Relaxed surfaces of Ag2ZrBr6 (R-3)

Miller indices refer to the conventional cell with roughly a = 6.9 Å, c = 18.5 Å. A slab's termination, or an adsorbate's site, needn't be the most stable one. Unless it was free, the lattice is the bulk crystal's, which may come from another functional.

A (0001) slab (4 Ag, 12 Br and 2 Zr atoms), relaxed in r2SCAN+rVV10:
18
Lattice="6.9012 0 0 -3.4506 5.9766 0 0 0 24.3099" pbc="T T F"
Br -1.019 1.878 7.477
Br 2.334 4.156 7.477
Br -1.315 5.92 7.477
Ag 3.451 1.992 8.944
Zr 0 0 9.038
Ag 0 3.984 9.208
Br 4.778 0.061 10.623
Br 1.115 1.808 10.623
Br 4.459 4.107 10.623
Br -1.115 2.177 13.687
Br 2.123 3.923 13.687
Br -1.008 5.854 13.687
Ag 0 0 15.102
Zr 0 3.984 15.272
Ag 3.451 1.992 15.365
Br 1.019 2.107 16.832
Br -2.135 4.041 16.832
Br 1.117 5.805 16.832

A (0001) slab with CO added as an adsorbate (4 Ag, 12 Br, 1 C, 1 O and 2 Zr atoms), relaxed in r2SCAN+rVV10 with the first 9 atoms held:
20
Lattice="6.9012 0 0 -3.4506 5.9766 0 0 0 24.3099" pbc="T T F"
Br -1.019 1.878 6.227
Br 2.334 4.156 6.227
Br -1.315 5.92 6.227
Ag 3.451 1.992 7.694
Zr 0 0 7.788
Ag 0 3.984 7.958
Br 4.778 0.061 9.373
Br 1.115 1.808 9.373
Br 4.459 4.107 9.373
Br -1.128 2.179 12.439
Br 2.116 3.915 12.44
Br -1.008 5.858 12.44
Ag 3.454 5.963 13.834
Zr -0.015 3.984 14.024
Ag 3.456 2.012 14.14
Br 1.012 2.096 15.572
Br -2.123 4.05 15.609
Br 1.124 5.808 15.57
O 2.472 3.9 18.623
C 1.347 3.95 18.658
